Relaxed structures from a DFT study of the reaction Si-N + HCl → Si-Cl + H-N of one molecule with one Si-N bond in hydrogenated amorphous silicon carbonitride (SiCN:H) with 39% H (modelled as Si36N22C28H54)

They can include metastable forms, forms that only their symmetry keeps from distorting, and reference structures, such as a clean host or a free molecule. Many lattices were held, and may come from another functional. Learned potentials proposed many of the starting structures, and made any amorphous part.

A cell of the film with the gas or its products, at a minimum along the reaction's path (28 C, 1 Cl, 55 H, 22 N and 36 Si atoms), relaxed in r2SCAN+rVV10:
142
Lattice="11.5693 0.2679 -0.4327 0.2692 11.4984 0.0281 -0.4302 0.0328 11.6362" pbc="T T T"
H 8.117 3.352 0.122
C 7.842 11.057 0.099
Si 8.771 0.989 0.291
C 5.372 6.929 0.303
N 4.922 2.999 0.375
H 0.365 3.484 0.543
H 0.499 5.382 0.654
H 11.413 8.474 0.733
H 3.548 9.766 0.678
C 0.154 2.442 0.771
C 7.938 2.588 0.896
Si 3.395 3.705 0.935
H 10.981 2.77 1.134
Si 3.677 6.819 1.061
H 6.151 6.808 1.064
C 0.72 8.866 1.122
H 4.747 10.845 1.093
C 5.026 0.278 1.233
Si 1.738 1.542 1.187
Si 0.328 10.692 1.187
C 10.14 0.318 1.534
Si 6.25 3.108 1.526
H 8.567 2.972 1.72
H 10.673 1.226 1.849
Si 6.952 11.039 1.8
N 1.76 11.45 1.838
H 6.398 4.537 1.883
C 3.367 5.225 1.949
C 2.882 2.436 2.269
H 4.072 8.942 2.289
H 4.292 5.071 2.534
H 11.561 6.867 2.482
C 3.474 8.042 2.48
Si 4.302 1.281 2.599
Cl 9.411 5.008 2.725
Si 1.658 8.456 2.697
N 7.762 0.385 2.941
N 6.261 9.803 2.854
N 5.708 2.246 2.969
H 6.831 8.99 3.093
Si 9.656 11.284 3.205
H 9.623 9.8 3.299
Si 2.144 5.51 3.424
C 0.931 6.91 3.388
Si 2.116 11.338 3.508
H 5.658 6.783 3.648
N 1.463 9.785 3.814
C 3.645 0.102 3.908
Si 2.087 2.678 3.915
H 10.031 3.326 3.924
H 7.823 3.518 3.94
N 1.171 4.146 3.943
Si 6.863 1.455 3.981
Si 4.322 7.331 4.027
N 1.033 1.275 4.133
Si 5.337 10.394 4.248
H 0.703 7.058 4.454
N 7.804 2.738 4.616
N 3.372 5.922 4.644
H 1.256 9.474 4.75
N 10.513 11.753 4.785
Si 11.39 1.555 4.891
N 10.491 3.143 4.856
H 10.897 5.885 4.889
H 5.465 4.383 5.025
C 5.906 0.412 5.174
H 9.508 8.64 5.242
C 4.745 8.813 5.172
Si 0.047 4.351 5.268
Si 4.151 1.073 5.467
C 3.217 2.776 5.452
Si 4.072 4.54 5.514
H 8.63 5.556 5.53
H 3.857 9.091 5.758
Si 8.856 3.139 5.88
H 5.507 8.475 5.892
H 8.314 9.785 5.875
H 6.5 0.249 6.081
C 9.296 9.335 6.062
H 1.498 10.153 6.229
Si 10.628 10.63 6.22
H 0.764 8.527 6.297
C 8.655 4.899 6.406
N 0.923 4.186 6.742
N 0.668 1.484 6.804
C 0.764 9.526 6.756
N 3.764 0.282 6.941
Si 1.904 2.772 6.885
H 7.699 5 6.935
H 1.405 5.044 7.011
H 9.231 8.753 6.987
H 4.382 10.821 6.975
H 9.454 5.226 7.08
N 4.042 4.94 7.198
N 8.492 2.143 7.264
H 4.153 5.913 7.465
H 7.657 2.65 7.597
C 10.597 11.495 7.91
H 5.482 2.906 7.992
H 7.135 10.988 7.97
H 2.865 8.654 8.293
Si 0.292 0.843 8.359
Si 8.776 0.889 8.441
Si 4.296 3.728 8.403
Si 1.64 9.503 8.405
Si 3.273 0.768 8.502
C 2.799 2.603 8.496
N 7.726 11.293 8.738
H 11.196 4.998 8.843
H 0.614 6.122 8.777
C 2.017 11.267 8.885
H 9.268 8.592 9.178
H 5.55 1.093 9.329
H 10.757 6.652 9.339
Si 10.884 10.339 9.442
N 0.158 2.166 9.534
C 0.023 5.699 9.595
H 4.619 4.395 9.679
N 0.6 8.878 9.673
C 4.642 0.681 9.777
H 6.639 9.228 9.849
C 9.389 9.341 9.977
H 5.139 11.121 10.005
H 8.49 2.626 10.08
Si 1.758 2.69 10.062
Si 7.749 10.188 10.118
C 8.972 1.641 10.174
Si 10.77 1.824 10.449
H 3.556 9.459 10.624
Si 1.882 11.262 10.721
H 9.655 8.776 10.876
N 1.978 4.071 11.118
Si 1.025 5.529 11.146
C 0.023 11.279 11.087
H 5.08 6.178 11.185
Si 1.354 8.513 11.238
C 2.282 1.371 11.261
C 2.739 9.726 11.303
H 6.585 11.639 11.259
Si 4.119 1.385 11.437
N 1.997 6.929 11.443
H 5.093 7.931 11.452

A cell of the film with the gas or its products, at a minimum along the reaction's path (28 C, 1 Cl, 55 H, 22 N and 36 Si atoms), relaxed in r2SCAN+rVV10:
142
Lattice="11.5693 0.2679 -0.4327 0.2692 11.4984 0.0281 -0.4302 0.0328 11.6362" pbc="T T T"
H 0.342 5.493 0.151
C 5.403 7 0.175
C 7.901 11.075 0.199
N 4.985 3.04 0.337
H 8.309 3.447 0.296
Si 8.809 1.029 0.352
H 0.391 3.526 0.514
H 3.599 9.848 0.569
H 11.47 8.52 0.7
C 0.175 2.485 0.751
Si 3.439 3.75 0.863
H 6.193 6.924 0.931
C 8.024 2.653 1.006
Si 3.726 6.874 0.963
Si 1.77 1.574 1.13
C 0.763 8.924 1.078
H 4.809 10.89 1.081
C 5.071 0.338 1.19
H 11.049 2.792 1.156
Si 0.348 10.741 1.168
Si 6.283 3.156 1.526
C 10.174 0.355 1.56
C 3.446 5.281 1.843
Si 6.984 11.133 1.849
N 1.799 11.481 1.786
H 10.71 1.253 1.899
H 8.585 2.899 1.925
H 6.428 4.596 1.871
C 2.937 2.465 2.186
H 4.126 8.995 2.21
H 4.361 5.14 2.445
C 3.535 8.089 2.391
Si 4.342 1.33 2.557
Si 1.722 8.502 2.628
H 0.057 6.678 2.708
N 6.314 9.876 2.873
N 7.78 0.517 3.002
N 5.736 2.314 2.98
H 6.922 9.098 3.129
Si 9.649 11.341 3.219
Si 2.194 5.546 3.27
C 0.97 6.939 3.251
H 9.536 9.855 3.267
Si 2.17 11.361 3.457
H 5.685 6.82 3.613
N 1.223 4.172 3.663
C 3.686 0.141 3.842
Si 2.11 2.693 3.806
N 1.546 9.798 3.777
Si 4.339 7.375 3.957
N 1.111 1.261 4.096
Si 6.852 1.541 4.067
Si 5.347 10.44 4.24
N 10.602 3.108 4.266
H 10.679 5.728 4.328
H 0.696 7.036 4.311
H 9.598 3.169 4.44
H 7.373 3.725 4.424
N 3.354 5.983 4.534
N 10.217 0.298 4.72
Si 11.344 1.626 4.739
H 1.43 9.468 4.725
N 7.641 2.87 4.922
Si -0.027 4.268 4.874
H 5.372 4.431 4.944
C 4.742 8.845 5.127
C 5.876 0.44 5.189
H 9.393 8.726 5.264
Si 4.109 1.123 5.418
C 3.175 2.824 5.375
Si 3.989 4.593 5.436
H 3.844 9.102 5.709
H 8.204 9.916 5.823
H 5.495 8.496 5.851
H 6.45 0.23 6.095
C 9.171 9.452 6.052
H 0.625 8.626 6.239
H 1.334 10.267 6.162
Si 10.523 10.728 6.21
N 0.844 4.264 6.385
H 1.378 5.122 6.535
Si 8.023 3.239 6.579
H 9.816 4.887 6.61
N 0.544 1.569 6.726
C 0.651 9.614 6.722
Si 1.78 2.848 6.751
N 3.648 0.328 6.865
H 10.513 3.304 6.947
H 4.198 10.846 6.899
H 9.06 8.909 6.997
C 9.637 3.922 7.089
N 3.842 5.009 7.108
Cl 6.964 4.986 7.105
H 4.119 5.95 7.373
H 6.704 1.598 7.482
N 7.687 1.864 7.519
H 5.215 2.844 7.654
C 10.464 11.593 7.915
Si 4.183 3.741 8.235
H 9.53 4.122 8.161
H 2.821 8.755 8.188
Si 0.195 0.93 8.3
Si 1.583 9.583 8.332
H 6.889 10.941 8.298
Si 3.179 0.856 8.419
C 2.663 2.679 8.39
H 1.386 6.104 8.523
Si 8.558 0.808 8.581
H 11.337 6.819 8.641
H 0.148 4.851 8.739
C 1.934 11.347 8.816
N 7.692 11.037 8.908
C 0.544 5.784 9.149
H 5.493 1.25 9.23
H 9.297 8.588 9.226
Si 10.86 10.394 9.431
N 0.109 2.223 9.526
H 4.691 4.291 9.507
N 0.588 8.949 9.629
C 4.609 0.782 9.673
H 5.153 11.226 9.858
Si 1.723 2.742 10.006
H 8.405 2.627 10.129
C 9.459 9.299 10.053
C 8.925 1.664 10.229
H 6.711 9.024 10.217
Si 7.793 10.039 10.325
Si 10.739 1.868 10.44
H 3.546 9.537 10.499
Si 1.861 11.328 10.653
Si 1.116 5.605 10.895
H 9.856 8.705 10.878
N 2.01 4.119 11.058
H 5.124 6.234 11.076
C 0.009 11.334 11.069
C 2.297 1.425 11.193
Si 1.374 8.582 11.179
C 2.754 9.799 11.209
H 5.095 7.992 11.299
H 6.646 11.593 11.285
Si 4.144 1.434 11.378
N 2.021 6.994 11.381

A cell of the film after the reaction (28 C, 1 Cl, 55 H, 22 N and 36 Si atoms), relaxed in r2SCAN+rVV10:
142
Lattice="11.5693 0.2679 -0.4327 0.2692 11.4984 0.0281 -0.4302 0.0328 11.6362" pbc="T T T"
H 0.349 5.498 0.177
C 5.408 7.006 0.184
C 7.903 11.076 0.201
N 4.982 3.04 0.335
H 8.308 3.449 0.297
Si 8.808 1.031 0.355
H 0.386 3.525 0.512
H 3.599 9.852 0.567
H 11.47 8.52 0.697
C 0.171 2.484 0.75
Si 3.435 3.749 0.862
H 6.193 6.892 0.94
C 8.021 2.655 1.006
Si 3.727 6.875 0.963
Si 1.768 1.574 1.128
C 0.764 8.923 1.075
H 4.811 10.89 1.077
C 5.071 0.339 1.188
H 11.046 2.79 1.156
Si 0.347 10.739 1.166
Si 6.279 3.157 1.524
C 10.174 0.354 1.561
C 3.444 5.28 1.842
Si 6.983 11.135 1.848
N 1.797 11.48 1.784
H 10.713 1.251 1.901
H 8.58 2.901 1.927
H 6.424 4.596 1.87
C 2.935 2.465 2.185
H 4.125 8.994 2.211
H 11.624 6.947 2.274
H 4.358 5.139 2.445
C 3.534 8.088 2.391
Si 4.34 1.33 2.554
Si 1.722 8.502 2.626
N 6.312 9.878 2.873
N 7.778 0.519 2.999
N 5.733 2.315 2.978
H 6.921 9.1 3.128
C 0.968 6.939 3.25
Si 9.648 11.342 3.219
Si 2.192 5.546 3.268
H 9.533 9.856 3.269
Si 2.169 11.36 3.455
H 5.683 6.822 3.615
N 1.22 4.172 3.664
C 3.684 0.142 3.84
Si 2.108 2.693 3.805
N 1.546 9.797 3.776
Si 4.336 7.375 3.958
N 1.11 1.26 4.095
Si 6.85 1.543 4.064
Si 5.345 10.442 4.239
N 10.601 3.109 4.266
H 10.675 5.728 4.326
H 0.694 7.037 4.31
H 9.595 3.169 4.439
H 7.374 3.727 4.42
N 3.351 5.983 4.533
N 10.214 0.3 4.72
Si 11.343 1.627 4.738
H 1.453 9.463 4.725
N 7.642 2.872 4.916
Si -0.029 4.27 4.875
H 5.368 4.43 4.944
C 4.74 8.847 5.127
C 5.873 0.444 5.188
H 9.387 8.734 5.257
Si 4.105 1.125 5.416
C 3.172 2.824 5.374
Si 3.987 4.593 5.436
H 3.845 9.107 5.713
H 5.495 8.496 5.849
H 8.202 9.919 5.828
H 6.443 0.245 6.099
C 9.17 9.454 6.052
H 0.623 8.629 6.235
H 1.331 10.271 6.157
Si 10.525 10.73 6.209
N 0.842 4.268 6.386
H 1.377 5.125 6.533
Si 8.022 3.239 6.574
H 9.818 4.886 6.612
N 0.544 1.571 6.726
C 0.651 9.615 6.719
Si 1.779 2.852 6.751
N 3.652 0.333 6.866
H 4.245 10.864 6.915
H 10.514 3.302 6.95
H 9.068 8.901 6.992
C 9.636 3.919 7.088
N 3.838 5.014 7.106
Cl 6.967 4.989 7.092
H 4.09 5.964 7.366
H 6.705 1.6 7.505
N 7.69 1.863 7.515
H 5.231 2.879 7.718
C 10.464 11.593 7.913
H 9.524 4.119 8.161
H 2.826 8.761 8.181
H 7.113 10.714 8.168
Si 0.194 0.931 8.298
Si 4.17 3.765 8.256
Si 1.587 9.586 8.328
Si 3.18 0.861 8.419
C 2.659 2.685 8.391
H 1.351 6.096 8.526
Si 8.56 0.813 8.584
H 11.315 6.825 8.665
H 0.108 4.853 8.764
C 1.933 11.35 8.814
N 7.68 11.062 8.935
H 5.494 1.235 9.224
C 0.516 5.784 9.165
H 9.288 8.592 9.208
Si 10.861 10.389 9.43
N 0.104 2.222 9.526
H 4.628 4.35 9.531
N 0.593 8.949 9.625
C 4.606 0.781 9.672
H 5.149 11.223 9.85
Si 1.717 2.743 10.005
C 9.466 9.283 10.049
H 8.403 2.628 10.132
C 8.921 1.663 10.231
H 6.726 9.02 10.219
Si 7.805 10.037 10.337
Si 10.736 1.865 10.44
H 3.549 9.541 10.498
Si 1.86 11.329 10.651
Si 1.112 5.606 10.904
H 9.868 8.663 10.852
N 2.004 4.118 11.059
H 5.12 6.263 11.058
C 0.007 11.332 11.067
C 2.294 1.426 11.192
Si 1.378 8.582 11.175
C 2.755 9.801 11.207
H 5.114 8.013 11.342
H 6.649 11.587 11.281
Si 4.143 1.433 11.374
N 2.027 6.994 11.376

A cell of the film with the gas or its products, at a minimum along the reaction's path (28 C, 1 Cl, 55 H, 22 N and 36 Si atoms), relaxed in r2SCAN+rVV10:
142
Lattice="11.5693 0.2679 -0.4327 0.2692 11.4984 0.0281 -0.4302 0.0328 11.6362" pbc="T T T"
C 7.802 11.123 0.098
Si 8.746 1.039 0.299
H 8.207 3.451 0.273
C 5.284 6.9 0.287
N 4.89 3.043 0.379
H 0.324 3.513 0.555
H 0.412 5.41 0.589
H 11.347 8.51 0.706
H 3.494 9.791 0.688
C 0.114 2.467 0.766
Si 3.34 3.726 0.934
C 7.946 2.645 0.977
H 10.948 2.757 1.135
Si 3.586 6.836 1.067
H 6.062 6.827 1.055
C 0.661 8.893 1.113
H 4.713 10.875 1.063
C 4.981 0.309 1.225
Si 1.694 1.559 1.177
Si 0.279 10.723 1.181
C 10.098 0.343 1.54
Si 6.208 3.13 1.542
Si 6.908 11.076 1.8
N 1.715 11.469 1.831
H 10.639 1.238 1.878
H 8.509 2.891 1.896
H 6.365 4.564 1.919
C 3.285 5.244 1.951
C 2.832 2.455 2.26
H 3.993 8.963 2.291
H 11.492 6.91 2.407
H 4.203 5.097 2.547
C 3.397 8.061 2.477
Si 4.241 1.295 2.594
Si 1.582 8.48 2.695
N 6.205 9.823 2.833
N 7.717 0.407 2.951
N 5.649 2.261 2.964
H 6.809 9.048 3.111
Si 9.613 11.305 3.214
H 9.563 9.817 3.285
Si 2.042 5.51 3.421
C 0.839 6.925 3.368
Si 2.045 11.361 3.51
H 5.559 6.78 3.646
N 1.392 9.804 3.809
C 3.579 0.116 3.898
Si 2.013 2.685 3.898
N 1.066 4.137 3.9
Si 6.802 1.469 3.984
Si 4.226 7.346 4.028
N 0.966 1.29 4.128
Si 5.269 10.408 4.232
H 7.245 3.642 4.266
H 0.563 7.058 4.424
N 7.655 2.79 4.647
N 3.266 5.941 4.638
H 10.693 5.747 4.674
H 1.113 9.517 4.735
N 10.197 0.255 4.754
Si 11.302 1.609 4.891
N 10.426 3.112 4.907
H 5.375 4.439 4.965
C 5.839 0.406 5.154
Si -0.093 4.241 5.237
C 4.675 8.826 5.159
H 9.476 8.661 5.255
C 3.155 2.799 5.432
Si 4.091 1.09 5.457
Si 3.991 4.558 5.491
H 8.477 5.61 5.502
Si 8.884 3.162 5.783
H 3.797 9.122 5.751
H 5.44 8.487 5.876
H 8.275 9.782 5.919
H 6.442 0.248 6.056
C 9.267 9.344 6.085
H 1.462 10.169 6.223
Si 10.588 10.656 6.222
C 8.577 4.915 6.343
H 0.729 8.544 6.309
N 0.866 4.235 6.682
N 0.667 1.47 6.791
H 1.422 5.082 6.813
C 0.727 9.55 6.756
N 3.748 0.315 6.948
Si 1.834 2.802 6.867
H 7.64 4.945 6.913
H 9.373 5.29 6.996
H 9.227 8.75 7.004
H 4.458 10.893 7.013
N 8.467 2.146 7.185
N 3.994 4.965 7.17
H 7.522 2.52 7.359
H 4.125 5.938 7.428
H 7.123 11.027 7.949
C 10.562 11.53 7.909
H 5.435 2.939 7.993
Si 0.262 0.866 8.346
H 2.821 8.673 8.303
Si 8.742 0.955 8.415
Si 4.246 3.761 8.384
Si 1.601 9.532 8.404
Si 3.228 0.807 8.496
C 2.746 2.642 8.48
H 0.641 6.067 8.711
N 7.686 11.36 8.727
H 11.132 5.032 8.807
C 1.984 11.291 8.889
H 10.785 6.73 9.236
H 9.205 8.641 9.18
H 5.509 1.138 9.321
Si 10.839 10.381 9.434
N 0.118 2.192 9.525
C 0.01 5.72 9.534
H 4.557 4.447 9.654
N 0.552 8.913 9.671
C 4.602 0.729 9.771
H 6.592 9.302 9.853
Si 1.714 2.719 10.049
C 9.339 9.395 9.972
H 5.098 11.168 9.998
H 8.45 2.686 10.084
Si 7.71 10.26 10.109
C 8.926 1.697 10.173
Cl 7.916 5.865 10.151
Si 10.727 1.859 10.438
H 3.511 9.486 10.633
Si 1.841 11.291 10.72
H 6.89 6.267 10.821
H 9.597 8.827 10.871
N 1.931 4.098 11.113
Si 0.972 5.551 11.106
C -0.021 11.315 11.084
H 6.277 0.209 11.232
H 4.934 6.078 11.239
Si 1.298 8.545 11.231
C 2.244 1.403 11.255
C 2.691 9.75 11.311
Si 4.08 1.424 11.432
N 1.93 6.953 11.438
H 5.002 7.857 11.355

A cell of the film after the reaction (28 C, 1 Cl, 55 H, 22 N and 36 Si atoms), relaxed in r2SCAN+rVV10:
142
Lattice="11.5693 0.2679 -0.4327 0.2692 11.4984 0.0281 -0.4302 0.0328 11.6362" pbc="T T T"
C 7.811 11.121 0.036
Si 8.79 1.006 0.223
H 8.267 3.425 0.204
N 4.927 2.973 0.276
H 3.514 9.603 0.506
H 0.31 3.492 0.572
C 0.133 2.432 0.719
H 11.458 8.46 0.699
Si 3.422 3.737 0.85
H 0.535 5.4 0.811
C 8.002 2.612 0.898
H 6.96 6.254 0.997
C 0.765 8.84 0.998
H 4.694 10.822 1.041
Si 1.732 1.546 1.103
H 10.97 2.67 1.091
Si 0.341 10.677 1.095
C 4.979 0.258 1.166
Si 6.252 3.071 1.43
C 10.142 0.281 1.456
Si 4.567 6.737 1.46
H 6.685 7.873 1.623
H 10.697 1.168 1.791
H 8.54 2.862 1.831
H 6.402 4.478 1.813
C 6.437 6.815 1.771
Si 6.925 11.081 1.758
N 1.759 11.453 1.758
C 3.579 5.206 1.956
C 2.872 2.464 2.173
H 4.244 8.983 2.375
Si 4.275 1.297 2.517
C 3.683 8.044 2.469
Si 1.805 8.438 2.526
H 4.315 4.734 2.643
H 6.804 6.499 2.746
H 0.103 6.65 2.693
N 7.757 0.429 2.878
N 5.694 2.24 2.872
N 6.269 9.872 2.885
Si 9.642 11.31 3.141
C 1.014 6.928 3.227
H 6.962 9.21 3.244
Si 2.191 5.521 3.348
H 9.575 9.824 3.258
Si 2.114 11.353 3.432
N 1.583 9.738 3.685
C 3.628 0.167 3.848
Si 2.066 2.69 3.821
N 1.16 4.165 3.811
Si 6.85 1.495 3.917
N 1.016 1.286 4.05
H 7.364 3.67 4.092
H 5.64 6.882 4.212
Si 4.263 7.424 4.222
Si 5.303 10.482 4.246
H 0.73 7.098 4.276
N 7.715 2.826 4.543
H 10.788 5.805 4.559
H 1.468 9.375 4.621
N 10.212 0.306 4.662
N 3.295 5.974 4.664
Si 11.338 1.644 4.799
N 10.485 3.165 4.801
H 5.404 4.442 4.903
C 5.885 0.484 5.131
Si -0.017 4.288 5.139
H 9.416 8.7 5.222
C 4.579 8.994 5.256
Si 4.127 1.149 5.406
C 3.184 2.834 5.378
H 8.559 5.658 5.37
Si 4.038 4.575 5.476
Si 8.937 3.211 5.683
H 3.667 9.393 5.716
H 8.238 9.894 5.8
H 6.472 0.353 6.045
C 9.21 9.43 6.011
H 0.673 8.613 6.14
H 5.252 8.7 6.078
H 1.38 10.257 6.059
Si 10.567 10.708 6.128
C 8.632 4.97 6.221
N 0.909 4.284 6.613
C 0.694 9.604 6.614
N 0.68 1.514 6.715
Si 1.857 2.833 6.809
H 7.679 5.015 6.763
H 1.467 5.13 6.753
N 3.763 0.34 6.871
H 9.415 5.341 6.891
H 4.468 10.918 6.929
H 9.125 8.887 6.958
N 8.498 2.22 7.107
N 4.087 4.952 7.157
H 7.567 2.625 7.283
H 4.223 5.915 7.447
H 5.441 2.838 7.849
C 10.556 11.581 7.813
H 7.09 11.108 7.885
H 2.765 8.662 8.164
Si 0.273 0.888 8.262
Si 8.75 1.004 8.325
Si 4.312 3.7 8.329
Si 1.567 9.554 8.257
Si 3.231 0.8 8.42
C 2.768 2.643 8.423
N 7.692 11.411 8.646
H -0.155 4.996 8.831
C 1.983 11.292 8.785
H 9.219 8.641 9.145
H 5.514 1.092 9.251
H 10.523 6.479 9.335
Si 10.816 10.42 9.32
C 11.01 5.496 9.391
N 0.148 2.186 9.466
N 0.486 8.954 9.493
H 4.704 4.311 9.611
H 10.251 4.741 9.618
C 4.604 0.679 9.692
H 6.579 9.347 9.738
C 9.33 9.434 9.9
H 5.088 11.112 9.899
Si 1.742 2.695 9.997
H 8.477 2.686 10.043
Si 7.698 10.291 10.019
C 8.957 1.697 10.1
Si 10.758 1.845 10.372
H 2.497 6.687 10.431
H 3.491 9.425 10.434
Si 1.853 11.245 10.619
H 9.607 8.924 10.831
N 1.634 6.836 10.956
Cl 4.545 6.94 11
Si 1.243 8.489 11.024
C -0.002 11.296 11.006
N 1.927 4.07 11.082
Si 0.77 5.381 11.113
C 2.68 9.652 11.134
H 6.286 0.225 11.191
C 2.261 1.353 11.178
Si 4.09 1.359 11.355

A cell of the film after the gas was taken out (28 C, 54 H, 22 N and 36 Si atoms), relaxed in r2SCAN+rVV10:
140
Lattice="11.5693 0.2679 -0.4327 0.2692 11.4984 0.0281 -0.4302 0.0328 11.6362" pbc="T T T"
C 7.8 11.123 0.098
Si 8.745 1.039 0.298
H 8.199 3.453 0.265
C 5.305 6.953 0.317
N 4.888 3.037 0.378
H 0.325 3.512 0.552
H 0.417 5.415 0.588
H 11.347 8.509 0.707
H 3.488 9.793 0.689
C 0.112 2.467 0.763
Si 3.341 3.727 0.932
C 7.943 2.649 0.974
H 10.946 2.757 1.133
Si 3.604 6.839 1.065
H 6.073 6.9 1.095
C 0.661 8.891 1.112
H 4.71 10.871 1.064
C 4.978 0.306 1.224
Si 1.693 1.559 1.176
Si 0.278 10.721 1.18
C 10.096 0.343 1.538
Si 6.202 3.131 1.542
Si 6.905 11.075 1.8
N 1.713 11.469 1.829
H 10.639 1.238 1.876
H 8.51 2.901 1.889
H 6.354 4.563 1.921
C 3.289 5.245 1.949
C 2.831 2.454 2.258
H 3.991 8.963 2.296
H 11.49 6.908 2.409
H 4.206 5.094 2.548
C 3.395 8.061 2.482
Si 4.238 1.294 2.592
Si 1.582 8.478 2.696
N 6.204 9.825 2.836
N 7.715 0.411 2.949
N 5.646 2.259 2.963
H 6.794 9.034 3.099
Si 9.61 11.305 3.212
H 9.558 9.817 3.28
Si 2.043 5.51 3.417
C 0.838 6.923 3.368
Si 2.044 11.36 3.508
H 5.557 6.782 3.655
N 1.386 9.805 3.807
C 3.577 0.115 3.897
Si 2.012 2.685 3.896
N 1.065 4.136 3.895
Si 6.8 1.471 3.983
Si 4.224 7.346 4.031
N 0.965 1.289 4.125
Si 5.269 10.407 4.234
H 7.245 3.647 4.262
H 0.565 7.054 4.425
N 7.652 2.794 4.645
N 3.264 5.94 4.639
H 10.69 5.742 4.669
H 1.107 9.518 4.733
N 10.465 11.751 4.779
Si 11.301 1.606 4.888
N 10.425 3.108 4.901
H 5.373 4.436 4.966
C 5.838 0.407 5.154
Si -0.093 4.238 5.233
H 9.472 8.666 5.245
C 4.674 8.827 5.162
C 3.153 2.798 5.431
Si 4.089 1.089 5.457
Si 3.989 4.558 5.492
H 8.507 5.616 5.545
Si 8.885 3.154 5.779
H 3.797 9.124 5.756
H 5.44 8.488 5.878
H 8.273 9.786 5.912
H 6.44 0.248 6.056
C 9.264 9.345 6.077
H 1.461 10.166 6.221
Si 10.587 10.654 6.219
H 0.726 8.542 6.307
C 8.597 4.9 6.369
N 0.863 4.232 6.679
N 0.664 1.468 6.789
H 1.42 5.079 6.809
C 0.724 9.547 6.754
N 3.744 0.312 6.947
Si 1.832 2.8 6.864
H 7.659 4.929 6.938
H 9.401 5.242 7.03
H 9.223 8.748 6.994
H 4.447 10.887 7.008
N 8.459 2.125 7.169
N 3.995 4.964 7.171
H 7.501 2.474 7.318
H 4.1 5.938 7.436
C 10.561 11.525 7.908
H 5.427 2.929 7.974
H 7.112 11.029 7.953
Si 0.26 0.863 8.344
H 2.819 8.671 8.302
Si 8.739 0.947 8.41
Si 4.244 3.754 8.38
Si 1.598 9.529 8.403
Si 3.224 0.804 8.495
C 2.743 2.639 8.478
H 0.651 6.078 8.713
N 7.684 11.357 8.727
H 11.154 5.031 8.802
C 1.981 11.289 8.888
H 10.788 6.723 9.232
H 9.205 8.64 9.177
H 5.506 1.135 9.319
Si 10.838 10.377 9.433
N 0.114 2.193 9.521
C 0.021 5.722 9.533
H 4.568 4.429 9.652
N 0.551 8.909 9.671
C 4.598 0.725 9.77
H 6.587 9.304 9.852
Si 1.712 2.718 10.047
C 9.335 9.391 9.972
H 5.094 11.164 9.997
H 8.443 2.682 10.076
Si 7.705 10.259 10.109
C 8.924 1.695 10.168
Si 10.725 1.858 10.434
H 3.509 9.487 10.636
Si 1.838 11.29 10.718
H 9.596 8.828 10.874
N 1.93 4.096 11.112
Si 0.981 5.555 11.106
C -0.025 11.313 11.083
H 6.275 0.21 11.232
H 5.043 6.168 11.244
Si 1.301 8.542 11.232
C 2.24 1.402 11.252
C 2.688 9.752 11.311
Si 4.077 1.421 11.431
N 1.94 6.954 11.436
H 5.002 7.932 11.419
